Relaxed structures from a DFT study of the reaction Si2H6(g) → SiH3* + SiH3* (dissociative adsorption; the two halves go to facing atoms of two dimer rows) at whichever two nearby dimer atoms give the lowest path (bare Si and bare Si) on clean Si(001)-2×1, calculated in a cell of four dimers

They can include metastable forms and reference structures, such as a clean host or a free molecule. Learned potentials proposed many of the starting structures, and made any amorphous part.

A slab (H22Si58), relaxed in r2SCAN+rVV10 with the first 32 atoms held:
80
Lattice="10.8716 0 0 0 10.8716 0 0 0 27.5" pbc="T T F"
H 1.917 0.801 6
H 7.353 0.801 6
H 0.801 1.917 6
H 6.237 1.917 6
H 4.635 3.519 6
H 10.07 3.519 6
H 3.519 4.635 6
H 8.955 4.635 6
H 1.917 6.237 6
H 7.353 6.237 6
H 0.801 7.353 6
H 6.237 7.353 6
H 4.635 8.955 6
H 10.07 8.955 6
H 3.519 10.07 6
H 8.955 10.07 6
Si 2.718 0 6.968
Si 8.154 0 6.968
Si 0 2.718 6.968
Si 5.436 2.718 6.968
Si 2.718 5.436 6.968
Si 8.154 5.436 6.968
Si 0 8.154 6.968
Si 5.436 8.154 6.968
Si 4.077 1.359 8.327
Si 9.513 1.359 8.327
Si 1.359 4.077 8.327
Si 6.795 4.077 8.327
Si 4.077 6.795 8.327
Si 9.513 6.795 8.327
Si 1.359 9.513 8.327
Si 6.795 9.513 8.327
Si 5.448 0.014 9.684
Si 8.111 2.676 9.685
Si 2.761 2.761 9.682
Si 0.013 5.446 9.686
Si 5.425 5.425 9.684
Si 2.675 8.109 9.683
Si 8.2 8.2 9.679
Si 10.858 10.859 9.681
Si 1.374 1.38 10.937
Si 9.491 4.059 10.949
Si 6.819 6.819 10.937
Si 4.058 9.493 10.94
Si 6.775 1.34 11.14
Si 4.097 4.095 11.138
Si 1.342 6.773 11.141
Si 9.533 9.533 11.138
Si 0 2.714 12.272
Si 8.15 5.438 12.267
Si 5.439 8.159 12.26
Si 2.707 10.867 12.259
Si 5.434 2.718 12.548
Si 2.725 5.435 12.549
Si 10.865 8.145 12.543
Si 8.148 10.866 12.546
Si 3.922 1.347 13.784
Si 9.502 1.504 13.801
Si 1.361 3.928 13.801
Si 6.939 4.098 13.784
Si 9.348 6.806 13.804
Si 4.105 6.949 13.773
Si 6.806 9.348 13.805
Si 1.506 9.498 13.795
Si 0.684 0.678 14.529
Si 10.171 4.751 14.518
Si 4.746 10.161 14.516
Si 6.095 6.098 14.69
Si 2.262 2.248 15.237
Si 8.597 3.183 15.231
Si 3.176 8.587 15.233
Si 7.738 7.736 15.314
H 5.542 1.982 16.333
H 3.37 5.072 16.274
H 5.728 5.608 16.371
Si 4.562 4.912 17.134
Si 5.271 2.726 17.586
H 4.447 5.761 18.346
H 4.201 2.059 18.368
H 6.504 2.821 18.404

A slab (H22Si58), relaxed in r2SCAN+rVV10 with the first 32 atoms held:
80
Lattice="10.8716 0 0 0 10.8716 0 0 0 27.5" pbc="T T F"
H 1.917 0.801 6
H 7.353 0.801 6
H 0.801 1.917 6
H 6.237 1.917 6
H 4.635 3.519 6
H 10.07 3.519 6
H 3.519 4.635 6
H 8.955 4.635 6
H 1.917 6.237 6
H 7.353 6.237 6
H 0.801 7.353 6
H 6.237 7.353 6
H 4.635 8.955 6
H 10.07 8.955 6
H 3.519 10.07 6
H 8.955 10.07 6
Si 2.718 0 6.968
Si 8.154 0 6.968
Si 0 2.718 6.968
Si 5.436 2.718 6.968
Si 2.718 5.436 6.968
Si 8.154 5.436 6.968
Si 0 8.154 6.968
Si 5.436 8.154 6.968
Si 4.077 1.359 8.327
Si 9.513 1.359 8.327
Si 1.359 4.077 8.327
Si 6.795 4.077 8.327
Si 4.077 6.795 8.327
Si 9.513 6.795 8.327
Si 1.359 9.513 8.327
Si 6.795 9.513 8.327
Si 5.447 0.01 9.686
Si 8.111 2.674 9.684
Si 2.76 2.762 9.681
Si 0.016 5.448 9.683
Si 5.425 5.425 9.684
Si 2.675 8.11 9.684
Si 8.199 8.2 9.68
Si 10.857 10.859 9.682
Si 1.374 1.38 10.938
Si 9.497 4.058 10.94
Si 6.818 6.82 10.938
Si 4.059 9.486 10.948
Si 6.776 1.336 11.14
Si 4.096 4.096 11.136
Si 1.339 6.777 11.142
Si 9.531 9.534 11.139
Si 10.869 2.716 12.271
Si 8.163 5.44 12.253
Si 5.438 8.149 12.276
Si 2.709 10.87 12.259
Si 5.435 2.717 12.54
Si 2.721 5.437 12.546
Si 10.864 8.153 12.548
Si 8.148 10.863 12.552
Si 3.924 1.351 13.782
Si 9.505 1.505 13.806
Si 1.361 3.931 13.797
Si 6.947 4.101 13.753
Si 9.344 6.808 13.804
Si 4.088 6.942 13.792
Si 6.804 9.345 13.815
Si 1.503 9.514 13.798
Si 0.695 0.7 14.543
Si 10.174 4.756 14.515
Si 4.743 10.164 14.517
Si 6.084 6.076 14.685
Si 2.281 2.275 15.245
Si 8.59 3.191 15.223
Si 3.168 8.599 15.238
Si 7.72 7.717 15.314
H 5.653 1.957 16.17
H 5.406 5.377 16.193
Si 5.692 2.482 17.557
Si 5.857 4.823 17.578
H 7.222 5.348 17.793
H 6.885 1.957 18.267
H 4.458 2.082 18.278
H 4.892 5.504 18.476

A slab (H22Si58), relaxed in r2SCAN+rVV10 with the first 32 atoms held:
80
Lattice="10.8716 0 0 0 10.8716 0 0 0 27.5" pbc="T T F"
H 1.917 0.801 6
H 7.353 0.801 6
H 0.801 1.917 6
H 6.237 1.917 6
H 4.635 3.519 6
H 10.07 3.519 6
H 3.519 4.635 6
H 8.955 4.635 6
H 1.917 6.237 6
H 7.353 6.237 6
H 0.801 7.353 6
H 6.237 7.353 6
H 4.635 8.955 6
H 10.07 8.955 6
H 3.519 10.07 6
H 8.955 10.07 6
Si 2.718 0 6.968
Si 8.154 0 6.968
Si 0 2.718 6.968
Si 5.436 2.718 6.968
Si 2.718 5.436 6.968
Si 8.154 5.436 6.968
Si 0 8.154 6.968
Si 5.436 8.154 6.968
Si 4.077 1.359 8.327
Si 9.513 1.359 8.327
Si 1.359 4.077 8.327
Si 6.795 4.077 8.327
Si 4.077 6.795 8.327
Si 9.513 6.795 8.327
Si 1.359 9.513 8.327
Si 6.795 9.513 8.327
Si 5.447 0.012 9.685
Si 8.11 2.675 9.684
Si 2.76 2.761 9.681
Si 0.015 5.448 9.682
Si 5.425 5.424 9.684
Si 2.676 8.111 9.685
Si 8.2 8.2 9.679
Si 10.859 10.859 9.683
Si 1.379 1.377 10.941
Si 9.497 4.058 10.94
Si 6.819 6.818 10.936
Si 4.058 9.493 10.947
Si 6.774 1.338 11.141
Si 4.095 4.094 11.136
Si 1.338 6.776 11.14
Si 9.532 9.532 11.138
Si 2.714 0.001 12.271
Si 10.869 2.712 12.267
Si 8.162 5.438 12.256
Si 5.439 8.152 12.265
Si 5.432 2.719 12.546
Si 2.717 5.432 12.544
Si 10.865 8.149 12.548
Si 8.146 10.861 12.546
Si 3.925 1.359 13.804
Si 9.502 1.501 13.797
Si 1.355 3.925 13.798
Si 6.947 4.1 13.76
Si 9.346 6.805 13.807
Si 4.09 6.941 13.773
Si 6.802 9.346 13.809
Si 1.503 9.508 13.8
Si 0.69 0.694 14.536
Si 10.166 4.748 14.517
Si 4.745 10.166 14.521
Si 6.086 6.088 14.673
Si 8.587 3.172 15.227
Si 3.176 8.591 15.225
Si 2.263 2.268 15.257
Si 7.723 7.724 15.312
H 5.463 5.668 16.287
H 5.335 3.249 16.429
Si 5.469 4.459 17.269
H 8.455 5.394 17.844
H 4.206 4.72 18.003
Si 7.403 4.657 18.578
H 7.859 3.298 18.954
H 7.024 5.416 19.798

A slab (H24Si58), relaxed in r2SCAN+rVV10 with the first 32 atoms held:
82
Lattice="10.8716 0 0 0 10.8716 0 0 0 27.5" pbc="T T F"
H 1.917 0.801 6
H 7.353 0.801 6
H 0.801 1.917 6
H 6.237 1.917 6
H 4.635 3.519 6
H 10.07 3.519 6
H 3.519 4.635 6
H 8.955 4.635 6
H 1.917 6.237 6
H 7.353 6.237 6
H 0.801 7.353 6
H 6.237 7.353 6
H 4.635 8.955 6
H 10.07 8.955 6
H 3.519 10.07 6
H 8.955 10.07 6
Si 2.718 0 6.968
Si 8.154 0 6.968
Si 0 2.718 6.968
Si 5.436 2.718 6.968
Si 2.718 5.436 6.968
Si 8.154 5.436 6.968
Si 0 8.154 6.968
Si 5.436 8.154 6.968
Si 4.077 1.359 8.327
Si 9.513 1.359 8.327
Si 1.359 4.077 8.327
Si 6.795 4.077 8.327
Si 4.077 6.795 8.327
Si 9.513 6.795 8.327
Si 1.359 9.513 8.327
Si 6.795 9.513 8.327
Si 5.449 0.013 9.689
Si 8.12 2.687 9.685
Si 2.757 2.757 9.678
Si 5.416 5.415 9.681
Si 0.02 5.452 9.684
Si 2.691 8.127 9.69
Si 8.191 8.193 9.677
Si 10.854 10.852 9.681
Si 1.376 1.371 10.93
Si 6.805 6.81 10.928
Si 9.505 4.069 10.953
Si 4.069 9.504 10.979
Si 6.777 1.35 11.129
Si 4.086 4.086 11.14
Si 1.355 6.781 11.129
Si 9.522 9.521 11.136
Si 8.127 5.425 12.249
Si 10.846 2.678 12.251
Si 5.417 8.109 12.277
Si 2.689 10.866 12.279
Si 8.152 0.011 12.531
Si 5.444 2.726 12.547
Si 2.725 5.443 12.547
Si 0.017 8.155 12.532
Si 1.302 3.953 13.744
Si 3.965 1.325 13.794
Si 9.551 1.469 13.787
Si 6.918 4.134 13.78
Si 9.409 6.747 13.752
Si 4.127 6.894 13.825
Si 6.745 9.406 13.759
Si 1.471 9.555 13.796
Si 10.105 4.667 14.528
Si 4.671 10.11 14.546
Si 0.445 0.448 14.964
Si 2.132 2.157 15.025
Si 5.915 5.886 15.002
Si 7.598 7.596 14.993
Si 8.543 3.11 15.183
Si 3.111 8.55 15.196
H 0.084 0.095 16.37
H 8.002 7.995 16.373
Si 2.347 2.911 17.229
H 2.783 4.33 17.246
H 5.379 3.805 17.346
Si 5.734 5.244 17.25
H 0.983 2.839 17.816
H 7.063 5.437 17.884
H 3.278 2.088 18.042
H 4.729 6.051 17.987

A slab (H22Si58), relaxed in r2SCAN+rVV10 with the first 32 atoms held:
80
Lattice="10.8716 0 0 0 10.8716 0 0 0 27.5" pbc="T T F"
H 1.917 0.801 6
H 7.353 0.801 6
H 0.801 1.917 6
H 6.237 1.917 6
H 4.635 3.519 6
H 10.07 3.519 6
H 3.519 4.635 6
H 8.955 4.635 6
H 1.917 6.237 6
H 7.353 6.237 6
H 0.801 7.353 6
H 6.237 7.353 6
H 4.635 8.955 6
H 10.07 8.955 6
H 3.519 10.07 6
H 8.955 10.07 6
Si 2.718 0 6.968
Si 8.154 0 6.968
Si 0 2.718 6.968
Si 5.436 2.718 6.968
Si 2.718 5.436 6.968
Si 8.154 5.436 6.968
Si 0 8.154 6.968
Si 5.436 8.154 6.968
Si 4.077 1.359 8.327
Si 9.513 1.359 8.327
Si 1.359 4.077 8.327
Si 6.795 4.077 8.327
Si 4.077 6.795 8.327
Si 9.513 6.795 8.327
Si 1.359 9.513 8.327
Si 6.795 9.513 8.327
Si 5.448 0.011 9.688
Si 8.121 2.688 9.683
Si 2.754 2.754 9.681
Si 5.418 5.418 9.684
Si 0.018 5.452 9.682
Si 2.692 8.128 9.689
Si 8.191 8.192 9.678
Si 10.854 10.852 9.68
Si 1.372 1.367 10.936
Si 6.808 6.813 10.937
Si 9.504 4.07 10.954
Si 4.07 9.504 10.981
Si 6.777 1.351 11.123
Si 4.086 4.086 11.139
Si 1.356 6.781 11.122
Si 9.522 9.522 11.133
Si 10.846 2.68 12.256
Si 8.127 5.423 12.258
Si 5.417 8.108 12.286
Si 2.689 10.867 12.284
Si 8.154 0.016 12.523
Si 5.446 2.723 12.542
Si 2.722 5.446 12.542
Si 0.019 8.156 12.523
Si 1.303 3.959 13.74
Si 3.968 1.327 13.79
Si 9.535 1.474 13.788
Si 6.914 4.126 13.78
Si 9.424 6.753 13.758
Si 4.122 6.889 13.824
Si 6.751 9.424 13.764
Si 1.475 9.537 13.794
Si 10.107 4.671 14.526
Si 4.674 10.113 14.544
Si 0.458 0.46 14.894
Si 7.581 7.58 14.927
Si 2.131 2.158 15.017
Si 5.903 5.873 14.999
Si 8.54 3.116 15.19
Si 3.117 8.547 15.199
Si 2.347 2.912 17.22
H 2.791 4.329 17.23
Si 5.734 5.26 17.257
H 5.382 3.822 17.371
H 0.984 2.85 17.811
H 7.065 5.465 17.885
H 3.274 2.086 18.034
H 4.727 6.076 17.982

A slab (H22Si58), relaxed in r2SCAN+rVV10 with the first 32 atoms held:
80
Lattice="10.8716 0 0 0 10.8716 0 0 0 27.5" pbc="T T F"
H 1.917 0.801 6
H 7.353 0.801 6
H 0.801 1.917 6
H 6.237 1.917 6
H 4.635 3.519 6
H 10.07 3.519 6
H 3.519 4.635 6
H 8.955 4.635 6
H 1.917 6.237 6
H 7.353 6.237 6
H 0.801 7.353 6
H 6.237 7.353 6
H 4.635 8.955 6
H 10.07 8.955 6
H 3.519 10.07 6
H 8.955 10.07 6
Si 2.718 0 6.968
Si 8.154 0 6.968
Si 0 2.718 6.968
Si 5.436 2.718 6.968
Si 2.718 5.436 6.968
Si 8.154 5.436 6.968
Si 0 8.154 6.968
Si 5.436 8.154 6.968
Si 4.077 1.359 8.327
Si 9.513 1.359 8.327
Si 1.359 4.077 8.327
Si 6.795 4.077 8.327
Si 4.077 6.795 8.327
Si 9.513 6.795 8.327
Si 1.359 9.513 8.327
Si 6.795 9.513 8.327
Si 5.448 0.016 9.685
Si 8.114 2.682 9.685
Si 2.762 2.761 9.682
Si 0.014 5.448 9.686
Si 5.416 5.415 9.68
Si 2.68 8.114 9.684
Si 8.196 8.195 9.677
Si 10.863 10.862 9.686
Si 1.382 1.382 10.947
Si 6.811 6.807 10.924
Si 4.06 9.498 10.948
Si 9.495 4.062 10.953
Si 6.772 1.351 11.136
Si 4.091 4.09 11.146
Si 1.35 6.771 11.136
Si 9.53 9.529 11.132
Si 5.417 8.123 12.243
Si 0.002 2.717 12.278
Si 8.118 5.415 12.256
Si 2.715 10.87 12.28
Si 8.157 0.008 12.529
Si 0.008 8.155 12.532
Si 5.437 2.719 12.56
Si 2.721 5.437 12.558
Si 9.401 6.742 13.749
Si 6.739 9.403 13.739
Si 3.92 1.365 13.817
Si 9.513 1.5 13.803
Si 1.367 3.922 13.816
Si 6.913 4.126 13.798
Si 4.132 6.917 13.781
Si 1.502 9.504 13.81
Si 0.697 0.69 14.544
Si 10.162 4.683 14.535
Si 4.681 10.16 14.534
Si 5.892 5.899 14.987
Si 7.594 7.6 15.005
Si 8.564 3.152 15.222
Si 3.157 8.551 15.224
Si 2.265 2.265 15.27
H 9.407 9.32 16.906
H 3.784 4.972 17.146
Si 8.299 8.346 17.104
Si 5.215 5.372 17.17
H 6.024 4.25 17.711
H 7.184 9.024 17.814
H 8.795 7.212 17.926
H 5.373 6.551 18.061

A slab (H22Si58), relaxed in r2SCAN+rVV10 with the first 32 atoms held:
80
Lattice="10.8716 0 0 0 10.8716 0 0 0 27.5" pbc="T T F"
H 1.917 0.801 6
H 7.353 0.801 6
H 0.801 1.917 6
H 6.237 1.917 6
H 4.635 3.519 6
H 10.07 3.519 6
H 3.519 4.635 6
H 8.955 4.635 6
H 1.917 6.237 6
H 7.353 6.237 6
H 0.801 7.353 6
H 6.237 7.353 6
H 4.635 8.955 6
H 10.07 8.955 6
H 3.519 10.07 6
H 8.955 10.07 6
Si 2.718 0 6.968
Si 8.154 0 6.968
Si 0 2.718 6.968
Si 5.436 2.718 6.968
Si 2.718 5.436 6.968
Si 8.154 5.436 6.968
Si 0 8.154 6.968
Si 5.436 8.154 6.968
Si 4.077 1.359 8.327
Si 9.513 1.359 8.327
Si 1.359 4.077 8.327
Si 6.795 4.077 8.327
Si 4.077 6.795 8.327
Si 9.513 6.795 8.327
Si 1.359 9.513 8.327
Si 6.795 9.513 8.327
Si 5.47 0.033 9.681
Si 2.738 2.736 9.68
Si 8.146 2.706 9.687
Si 5.403 5.416 9.684
Si 0.033 5.47 9.688
Si 2.688 8.125 9.682
Si 8.172 8.171 9.684
Si 10.846 10.835 9.68
Si 4.087 9.507 10.933
Si 1.356 1.348 10.951
Si 9.522 4.098 10.964
Si 6.792 6.79 10.964
Si 6.809 1.369 11.125
Si 4.056 4.08 11.118
Si 1.357 6.804 11.15
Si 9.517 9.492 11.123
Si 10.869 2.706 12.283
Si 8.154 5.435 12.297
Si 5.385 8.129 12.28
Si 2.689 10.81 12.262
Si 8.175 0.003 12.512
Si 5.467 2.765 12.5
Si 2.724 5.439 12.544
Si 10.84 8.137 12.565
Si 4.026 1.337 13.726
Si 6.819 9.37 13.748
Si 9.649 1.355 13.801
Si 1.213 4.089 13.802
Si 6.754 4.264 13.825
Si 9.418 6.681 13.811
Si 4.219 6.787 13.808
Si 1.365 9.619 13.795
Si 1.928 1.993 14.516
Si 8.799 3.408 14.516
Si 4.804 10.187 14.502
Si 3.136 8.558 14.95
Si 7.564 7.528 15.027
Si 0.417 0.396 15.234
Si 10.375 4.977 15.164
Si 5.808 5.854 15.32
H 9.299 9.407 16.915
Si 8.206 8.41 17.094
Si 2.823 8.285 17.256
H 1.775 7.253 17.468
H 7.04 9.098 17.714
H 4.091 7.853 17.894
H 2.38 9.571 17.851
H 8.676 7.34 18.01

A slab (H22Si58), relaxed in r2SCAN+rVV10 with the first 32 atoms held:
80
Lattice="10.8716 0 0 0 10.8716 0 0 0 27.5" pbc="T T F"
H 1.917 0.801 6
H 7.353 0.801 6
H 0.801 1.917 6
H 6.237 1.917 6
H 4.635 3.519 6
H 10.07 3.519 6
H 3.519 4.635 6
H 8.955 4.635 6
H 1.917 6.237 6
H 7.353 6.237 6
H 0.801 7.353 6
H 6.237 7.353 6
H 4.635 8.955 6
H 10.07 8.955 6
H 3.519 10.07 6
H 8.955 10.07 6
Si 2.718 0 6.968
Si 8.154 0 6.968
Si 0 2.718 6.968
Si 5.436 2.718 6.968
Si 2.718 5.436 6.968
Si 8.154 5.436 6.968
Si 0 8.154 6.968
Si 5.436 8.154 6.968
Si 4.077 1.359 8.327
Si 9.513 1.359 8.327
Si 1.359 4.077 8.327
Si 6.795 4.077 8.327
Si 4.077 6.795 8.327
Si 9.513 6.795 8.327
Si 1.359 9.513 8.327
Si 6.795 9.513 8.327
Si 5.462 0.018 9.674
Si 2.741 2.736 9.692
Si 8.12 2.689 9.678
Si 5.415 5.409 9.686
Si 0.005 5.454 9.679
Si 2.696 8.131 9.674
Si 8.192 8.191 9.686
Si 10.859 10.861 9.693
Si 6.795 6.813 10.943
Si 4.072 9.516 10.946
Si 1.373 1.357 10.99
Si 9.489 4.072 10.957
Si 6.796 1.346 11.12
Si 4.092 4.06 11.136
Si 1.35 6.792 11.097
Si 9.519 9.535 11.145
Si 2.745 0.005 12.31
Si 10.843 2.707 12.286
Si 8.123 5.447 12.282
Si 5.47 8.19 12.254
Si 5.435 2.675 12.544
Si 2.715 5.446 12.488
Si 0.036 8.164 12.515
Si 8.139 0.009 12.555
Si 9.439 6.777 13.75
Si 4.099 6.921 13.711
Si 4.13 1.155 13.833
Si 9.505 1.51 13.806
Si 1.312 4.022 13.766
Si 6.941 4.019 13.807
Si 1.507 9.533 13.781
Si 6.639 9.511 13.789
Si 6.054 6.015 14.512
Si 10.116 4.71 14.556
Si 0.549 0.556 14.719
Si 2.18 2.092 14.706
Si 7.652 7.716 14.949
Si 3.349 8.733 15.04
Si 8.568 3.124 15.289
Si 5.066 10.425 15.309
H 1.514 6.745 16.655
Si 2.527 7.781 17.012
Si 8.199 8.07 17.196
H 9.146 9.215 17.246
H 8.872 6.857 17.728
H 3.616 7.117 17.778
H 1.874 8.795 17.879
H 7 8.376 18.013

A slab (H22Si58), relaxed in r2SCAN+rVV10 with the first 32 atoms held:
80
Lattice="10.8716 0 0 0 10.8716 0 0 0 27.5" pbc="T T F"
H 1.917 0.801 6
H 7.353 0.801 6
H 0.801 1.917 6
H 6.237 1.917 6
H 4.635 3.519 6
H 10.07 3.519 6
H 3.519 4.635 6
H 8.955 4.635 6
H 1.917 6.237 6
H 7.353 6.237 6
H 0.801 7.353 6
H 6.237 7.353 6
H 4.635 8.955 6
H 10.07 8.955 6
H 3.519 10.07 6
H 8.955 10.07 6
Si 2.718 0 6.968
Si 8.154 0 6.968
Si 0 2.718 6.968
Si 5.436 2.718 6.968
Si 2.718 5.436 6.968
Si 8.154 5.436 6.968
Si 0 8.154 6.968
Si 5.436 8.154 6.968
Si 4.077 1.359 8.327
Si 9.513 1.359 8.327
Si 1.359 4.077 8.327
Si 6.795 4.077 8.327
Si 4.077 6.795 8.327
Si 9.513 6.795 8.327
Si 1.359 9.513 8.327
Si 6.795 9.513 8.327
Si 5.462 0.018 9.678
Si 2.743 2.739 9.689
Si 8.119 2.688 9.681
Si 5.415 5.409 9.684
Si 0.004 5.453 9.683
Si 2.695 8.13 9.675
Si 8.194 8.193 9.684
Si 10.857 10.86 9.692
Si 6.795 6.815 10.937
Si 4.067 9.517 10.948
Si 1.372 1.362 10.98
Si 9.488 4.069 10.965
Si 6.798 1.345 11.124
Si 4.093 4.062 11.133
Si 1.349 6.792 11.1
Si 9.518 9.534 11.144
Si 2.743 0.011 12.3
Si 10.847 2.706 12.287
Si 8.124 5.457 12.284
Si 5.475 8.195 12.252
Si 5.429 2.674 12.543
Si 2.715 5.442 12.488
Si 0.039 8.17 12.516
Si 8.145 0.008 12.558
Si 4.1 6.921 13.708
Si 4.112 1.163 13.827
Si 9.533 1.492 13.806
Si 1.326 4.006 13.769
Si 6.939 4.014 13.805
Si 9.446 6.779 13.754
Si 6.64 9.515 13.792
Si 1.499 9.556 13.777
Si 6.057 6.013 14.51
Si 10.135 4.711 14.556
Si 0.535 0.533 14.821
Si 2.198 2.109 14.792
Si 7.657 7.718 14.953
Si 3.344 8.742 15.024
Si 8.585 3.123 15.263
Si 5.06 10.435 15.301
H 1.508 6.753 16.64
Si 2.531 7.781 16.995
Si 8.156 8.046 17.215
H 9.097 9.193 17.311
H 8.819 6.825 17.743
H 3.623 7.103 17.744
H 1.89 8.79 17.877
H 6.933 8.331 18.004

A slab (H22Si58), relaxed in r2SCAN+rVV10 with the first 32 atoms held:
80
Lattice="10.8716 0 0 0 10.8716 0 0 0 27.5" pbc="T T F"
H 1.917 0.801 6
H 7.353 0.801 6
H 0.801 1.917 6
H 6.237 1.917 6
H 4.635 3.519 6
H 10.07 3.519 6
H 3.519 4.635 6
H 8.955 4.635 6
H 1.917 6.237 6
H 7.353 6.237 6
H 0.801 7.353 6
H 6.237 7.353 6
H 4.635 8.955 6
H 10.07 8.955 6
H 3.519 10.07 6
H 8.955 10.07 6
Si 2.718 0 6.968
Si 8.154 0 6.968
Si 0 2.718 6.968
Si 5.436 2.718 6.968
Si 2.718 5.436 6.968
Si 8.154 5.436 6.968
Si 0 8.154 6.968
Si 5.436 8.154 6.968
Si 4.077 1.359 8.327
Si 9.513 1.359 8.327
Si 1.359 4.077 8.327
Si 6.795 4.077 8.327
Si 4.077 6.795 8.327
Si 9.513 6.795 8.327
Si 1.359 9.513 8.327
Si 6.795 9.513 8.327
Si 5.449 0.016 9.684
Si 8.115 2.682 9.685
Si 2.761 2.76 9.683
Si 0.014 5.448 9.687
Si 5.415 5.415 9.68
Si 2.681 8.115 9.684
Si 8.195 8.194 9.677
Si 10.862 10.862 9.685
Si 1.382 1.38 10.946
Si 6.808 6.809 10.924
Si 4.06 9.5 10.949
Si 9.497 4.062 10.955
Si 6.772 1.35 11.137
Si 4.091 4.09 11.146
Si 1.35 6.772 11.136
Si 9.529 9.529 11.132
Si 5.418 8.126 12.246
Si 2.715 0 12.28
Si 0.002 2.714 12.278
Si 8.118 5.416 12.254
Si 8.157 0.008 12.53
Si 0.007 8.157 12.531
Si 5.436 2.719 12.56
Si 2.721 5.437 12.558
Si 9.401 6.743 13.746
Si 6.741 9.402 13.743
Si 3.918 1.365 13.817
Si 9.512 1.499 13.805
Si 1.369 3.918 13.816
Si 6.911 4.129 13.796
Si 4.131 6.92 13.782
Si 1.502 9.507 13.808
Si 0.695 0.692 14.549
Si 10.162 4.683 14.529
Si 4.684 10.162 14.538
Si 5.891 5.9 14.991
Si 7.596 7.598 15.008
Si 8.562 3.154 15.217
Si 3.159 8.557 15.221
Si 2.267 2.266 15.276
H 9.418 9.359 16.841
H 3.764 4.976 17.123
Si 8.334 8.368 17.087
Si 5.203 5.349 17.164
H 5.987 4.201 17.686
H 7.23 9.036 17.822
H 8.876 7.253 17.905
H 5.373 6.504 18.084

A slab (H22Si58), relaxed in r2SCAN+rVV10 with the first 32 atoms held:
80
Lattice="10.8716 0 0 0 10.8716 0 0 0 27.5" pbc="T T F"
H 1.917 0.801 6
H 7.353 0.801 6
H 0.801 1.917 6
H 6.237 1.917 6
H 4.635 3.519 6
H 10.07 3.519 6
H 3.519 4.635 6
H 8.955 4.635 6
H 1.917 6.237 6
H 7.353 6.237 6
H 0.801 7.353 6
H 6.237 7.353 6
H 4.635 8.955 6
H 10.07 8.955 6
H 3.519 10.07 6
H 8.955 10.07 6
Si 2.718 0 6.968
Si 8.154 0 6.968
Si 0 2.718 6.968
Si 5.436 2.718 6.968
Si 2.718 5.436 6.968
Si 8.154 5.436 6.968
Si 0 8.154 6.968
Si 5.436 8.154 6.968
Si 4.077 1.359 8.327
Si 9.513 1.359 8.327
Si 1.359 4.077 8.327
Si 6.795 4.077 8.327
Si 4.077 6.795 8.327
Si 9.513 6.795 8.327
Si 1.359 9.513 8.327
Si 6.795 9.513 8.327
Si 5.456 0.024 9.682
Si 8.12 2.687 9.687
Si 2.758 2.752 9.682
Si 0.011 5.442 9.689
Si 5.414 5.42 9.682
Si 2.68 8.116 9.682
Si 8.181 8.187 9.675
Si 10.868 10.859 9.687
Si 6.809 6.801 10.948
Si 4.076 9.494 10.939
Si 1.389 1.372 10.966
Si 9.495 4.062 10.972
Si 6.772 1.364 11.137
Si 4.083 4.088 11.13
Si 1.35 6.77 11.132
Si 9.518 9.526 11.109
Si 0.005 2.709 12.288
Si 8.109 5.405 12.288
Si 5.396 8.114 12.257
Si 2.747 10.851 12.284
Si 8.159 0.008 12.509
Si 2.719 5.426 12.546
Si 10.837 8.133 12.5
Si 5.45 2.758 12.553
Si 6.764 9.392 13.716
Si 1.415 9.533 13.738
Si 3.927 1.418 13.804
Si 9.492 1.497 13.802
Si 1.355 3.929 13.809
Si 6.833 4.207 13.836
Si 4.218 6.787 13.783
Si 9.37 6.754 13.763
Si 0.675 0.716 14.536
Si 10.159 4.708 14.522
Si 4.804 10.293 14.518
Si 3.199 8.59 14.945
Si 7.512 7.541 15.012
Si 8.547 3.187 15.149
Si 5.827 5.843 15.228
Si 2.258 2.276 15.261
H 9.398 9.456 16.662
Si 8.369 8.428 16.999
H 1.675 7.097 17.23
Si 2.618 8.247 17.185
H 1.928 9.458 17.7
H 9.015 7.374 17.824
H 7.296 9.081 17.795
H 3.803 7.951 18.023

A slab (H22Si58), relaxed in r2SCAN+rVV10 with the first 32 atoms held:
80
Lattice="10.8716 0 0 0 10.8716 0 0 0 27.5" pbc="T T F"
H 1.917 0.801 6
H 7.353 0.801 6
H 0.801 1.917 6
H 6.237 1.917 6
H 4.635 3.519 6
H 10.07 3.519 6
H 3.519 4.635 6
H 8.955 4.635 6
H 1.917 6.237 6
H 7.353 6.237 6
H 0.801 7.353 6
H 6.237 7.353 6
H 4.635 8.955 6
H 10.07 8.955 6
H 3.519 10.07 6
H 8.955 10.07 6
Si 2.718 0 6.968
Si 8.154 0 6.968
Si 0 2.718 6.968
Si 5.436 2.718 6.968
Si 2.718 5.436 6.968
Si 8.154 5.436 6.968
Si 0 8.154 6.968
Si 5.436 8.154 6.968
Si 4.077 1.359 8.327
Si 9.513 1.359 8.327
Si 1.359 4.077 8.327
Si 6.795 4.077 8.327
Si 4.077 6.795 8.327
Si 9.513 6.795 8.327
Si 1.359 9.513 8.327
Si 6.795 9.513 8.327
Si 5.457 0.016 9.681
Si 2.752 2.748 9.686
Si 8.114 2.684 9.682
Si 0.002 5.448 9.687
Si 5.416 5.412 9.683
Si 2.69 8.121 9.675
Si 8.193 8.192 9.682
Si 10.862 10.866 9.69
Si 6.797 6.814 10.939
Si 4.059 9.509 10.947
Si 1.377 1.377 10.973
Si 9.48 4.066 10.967
Si 6.788 1.347 11.13
Si 4.1 4.07 11.137
Si 1.353 6.78 11.109
Si 9.522 9.537 11.132
Si 2.764 0.036 12.292
Si 10.864 2.728 12.291
Si 8.124 5.459 12.289
Si 5.472 8.194 12.251
Si 8.154 0.009 12.547
Si 2.712 5.424 12.509
Si 0.034 8.173 12.501
Si 5.423 2.677 12.554
Si 9.459 6.774 13.745
Si 4.114 6.91 13.71
Si 4.041 1.231 13.843
Si 9.518 1.504 13.811
Si 1.381 3.937 13.806
Si 6.948 4.013 13.808
Si 6.655 9.514 13.778
Si 1.502 9.552 13.764
Si 0.717 0.727 14.525
Si 10.197 4.714 14.539
Si 6.067 6.005 14.524
Si 7.669 7.713 14.947
Si 3.357 8.753 15.008
Si 2.326 2.25 15.159
Si 5.041 10.451 15.22
Si 8.613 3.154 15.268
H 1.485 6.795 16.607
Si 2.503 7.823 16.974
Si 8.191 8.087 17.196
H 9.136 9.234 17.244
H 8.863 6.883 17.75
H 3.576 7.156 17.759
H 1.842 8.851 17.819
H 6.984 8.402 17.998
